Relaxed structures: I-42d CuBS2(110) on P21/c XeF3(10-1)

2 cells of CuBS2(110) on 1 of XeF3(10-1), with [1-10] along [010]; the film is strained by +2.5% and −4.6% in the plane and +1.5% along its normal. The learned potential PET-MAD placed the film on the substrate, for up to three pairs of terminations. DFT then relaxed up to 6 Å on each side of the interface, with the rest of the substrate held and the rest of the film rigid, and the same atoms of each slab alone.

The interface (22 B, 22 Cu, 54 F, 44 S and 18 Xe atoms), relaxed in r2SCAN+rVV10:
160
Lattice="7.2131 0 0 0 8.5985 0 0 0 56" pbc="T T F"
F 4.309 8.28 7.407
F 2.807 5.882 7.519
F 4.903 4.331 8.806
Xe 3.604 7.118 8.838
Xe 3.554 2.836 8.927
F 2.232 1.31 9.023
F 0.636 7.8 9.636
F 6.485 1.695 9.685
F 4.358 8.363 10.184
F 2.901 5.974 10.29
Xe 7.209 0.459 11.038
F 5.857 6.235 10.96
Xe 0.018 4.758 11.115
F 1.393 3.278 11.275
F 4.329 3.582 12.043
F 2.963 1.132 12.097
F 0.736 7.854 12.419
F 6.556 1.682 12.451
F 4.996 8.178 13.399
Xe 3.607 2.412 13.464
F 2.217 5.244 13.53
Xe 3.607 6.711 13.464
F 6.51 5.696 14.283
F 0.629 3.217 14.363
F 4.236 3.718 14.805
F 2.904 1.24 14.885
F 5.824 1.692 15.638
Xe 0 0.225 15.704
Xe 0 4.524 15.704
F 1.39 7.356 15.769
F 4.309 7.808 16.522
F 2.977 5.329 16.603
F 6.584 5.83 17.044
F 0.703 3.352 17.125
Xe 3.607 2.337 17.943
F 4.996 3.804 17.878
Xe 3.607 6.636 17.943
F 2.217 0.869 18.008
F 6.51 1.321 18.761
F 0.629 7.442 18.842
F 4.236 7.943 19.283
F 2.904 5.464 19.364
F 5.824 5.916 20.117
Xe 0 0.15 20.182
F 1.39 2.982 20.248
Xe 0 4.449 20.182
F 4.309 3.434 21.001
F 2.977 0.955 21.082
F 6.584 1.456 21.523
F 0.703 7.576 21.604
Xe 3.579 2.279 22.417
Xe 3.614 6.552 22.403
F 4.993 8.02 22.363
F 2.23 5.096 22.456
F 0.562 3.039 23.311
F 6.576 5.57 23.32
F 4.172 3.591 23.744
F 2.871 1.142 23.86
F 1.375 7.277 24.587
Xe 7.129 0.055 24.678
F 5.678 1.439 24.738
Xe 0.096 4.367 24.703
F 0.759 3.104 26.049
F 2.605 5.227 26.012
F 6.858 5.677 26.071
F 5.013 3.645 26.292
Xe 3.763 6.754 26.625
Xe 3.671 2.528 27.222
F 4.952 8.248 27.242
F 2.243 1.421 28.319
F 5.51 5.338 28.549
F 1.56 6.33 29.259
S 6.953 0.182 29.785
S 3.297 4.437 30.156
Cu 1.776 1.024 30.297
Cu 5.33 5.435 30.315
B 1.789 5.546 30.344
S 0.22 4.309 30.453
S 3.9 8.577 30.48
B 5.611 0.787 30.773
Cu 7.053 7.805 31.824
S 5.572 2.272 31.899
Cu 3.486 3.36 32.035
S 1.864 6.654 31.955
B 7.212 3.327 32.055
B 3.508 7.625 32.078
S 1.586 2.195 32.256
S 5.167 6.5 32.269
S 3.398 0.097 33.686
S 7.021 4.384 33.68
B 1.776 1.138 33.861
Cu 5.385 1.175 33.871
B 5.411 5.423 33.86
Cu 1.81 5.478 33.857
S 0.158 0.071 34.04
S 3.775 4.367 34.052
S 1.962 2.223 35.454
S 5.569 6.523 35.454
B 3.564 3.302 35.646
Cu 7.178 3.298 35.641
Cu 3.571 7.597 35.641
B 7.17 7.601 35.646
S 5.167 2.234 35.843
S 1.561 6.533 35.843
S 6.971 0.085 37.233
S 3.364 4.384 37.233
Cu 1.766 1.147 37.438
B 5.367 1.153 37.431
Cu 5.373 5.447 37.438
B 1.76 5.452 37.431
S 3.766 0.073 37.622
S 0.16 4.372 37.622
S 5.569 2.223 39.025
S 1.962 6.523 39.025
Cu 3.571 3.298 39.212
B 7.17 3.302 39.217
B 3.564 7.601 39.217
Cu 7.178 7.597 39.212
S 1.561 2.234 39.414
S 5.167 6.533 39.414
S 3.364 0.085 40.804
S 6.971 4.384 40.804
Cu 5.373 1.147 41.008
B 1.76 1.153 41.002
Cu 1.766 5.447 41.008
B 5.367 5.452 41.002
S 0.16 0.073 41.193
S 3.766 4.372 41.193
S 1.962 2.223 42.596
S 5.569 6.523 42.596
B 3.564 3.302 42.788
Cu 7.178 3.298 42.783
Cu 3.571 7.597 42.783
B 7.17 7.601 42.788
S 5.167 2.234 42.985
S 1.561 6.533 42.985
S 6.963 0.068 44.4
S 3.356 4.367 44.4
Cu 1.766 1.141 44.556
B 5.357 1.147 44.559
B 1.75 5.446 44.559
Cu 5.372 5.441 44.556
S 3.763 0.066 44.768
S 0.157 4.365 44.768
S 5.56 2.222 46.129
S 1.954 6.521 46.129
B 7.181 3.262 46.362
B 3.574 7.561 46.362
S 1.616 2.236 46.555
Cu 3.69 3.47 46.576
S 5.223 6.536 46.555
Cu 0.083 7.77 46.576
B 1.56 0.772 47.699
B 5.166 5.072 47.699
Cu 5.417 0.806 47.841
Cu 1.81 5.106 47.841
S 6.875 4.234 47.989
S 3.268 8.533 47.989
S 0.18 0.15 48.638
S 3.787 4.449 48.638

The strained slab of I-42d CuBS2(110) alone (22 B, 22 Cu and 44 S atoms), relaxed in r2SCAN+rVV10:
88
Lattice="7.2131 0 0 0 8.5985 0 0 0 32" pbc="T T F"
S 6.945 0.198 6.553
S 3.338 4.498 6.553
S 0.246 4.281 7.228
S 3.853 8.581 7.229
Cu 1.703 0.864 7.361
Cu 5.309 5.163 7.36
B 5.569 0.807 7.522
B 1.962 5.106 7.522
Cu 3.464 3.496 8.592
Cu 7.071 7.796 8.592
S 5.505 2.282 8.667
S 1.899 6.581 8.667
B 7.152 3.311 8.857
B 3.545 7.611 8.857
S 1.57 2.269 9.081
S 5.176 6.569 9.081
S 3.372 0.114 10.451
S 6.978 4.413 10.451
B 1.776 1.188 10.657
Cu 5.37 1.18 10.667
Cu 1.763 5.479 10.667
B 5.383 5.487 10.657
S 0.165 0.105 10.807
S 3.771 4.404 10.807
S 1.963 2.267 12.239
S 5.569 6.566 12.239
B 3.564 3.345 12.431
Cu 7.178 3.341 12.426
Cu 3.571 7.641 12.426
B 7.17 7.645 12.431
S 5.168 2.278 12.628
S 1.561 6.577 12.628
S 6.971 0.128 14.018
S 3.365 4.428 14.018
Cu 1.767 1.191 14.223
B 5.367 1.196 14.216
B 1.761 5.495 14.216
Cu 5.373 5.49 14.223
S 3.767 0.116 14.407
S 0.16 4.415 14.407
S 5.569 2.267 15.81
S 1.963 6.566 15.81
Cu 3.571 3.341 15.997
B 7.17 3.345 16.002
B 3.564 7.645 16.002
Cu 7.178 7.641 15.997
S 1.561 2.278 16.199
S 5.168 6.577 16.199
S 3.365 0.128 17.589
S 6.971 4.428 17.589
B 1.761 1.196 17.787
Cu 5.373 1.191 17.793
Cu 1.767 5.49 17.793
B 5.367 5.495 17.787
S 0.16 0.116 17.978
S 3.767 4.415 17.978
S 1.963 2.267 19.381
S 5.569 6.566 19.381
B 3.564 3.345 19.573
Cu 7.178 3.341 19.568
Cu 3.571 7.641 19.568
B 7.17 7.645 19.573
S 5.168 2.278 19.77
S 1.561 6.577 19.77
S 6.963 0.112 21.185
S 3.356 4.411 21.185
Cu 1.766 1.185 21.341
B 5.357 1.19 21.343
B 1.751 5.489 21.343
Cu 5.372 5.484 21.341
S 3.764 0.109 21.553
S 0.157 4.408 21.553
S 5.56 2.265 22.914
S 1.954 6.565 22.914
B 7.181 3.305 23.147
B 3.574 7.604 23.147
S 1.617 2.28 23.34
S 5.223 6.579 23.34
Cu 3.69 3.514 23.361
Cu 0.084 7.813 23.361
B 1.56 0.816 24.484
B 5.167 5.115 24.484
Cu 5.417 0.85 24.625
Cu 1.811 5.149 24.625
S 6.875 4.277 24.774
S 3.268 8.577 24.774
S 0.181 0.193 25.423
S 3.787 4.492 25.423
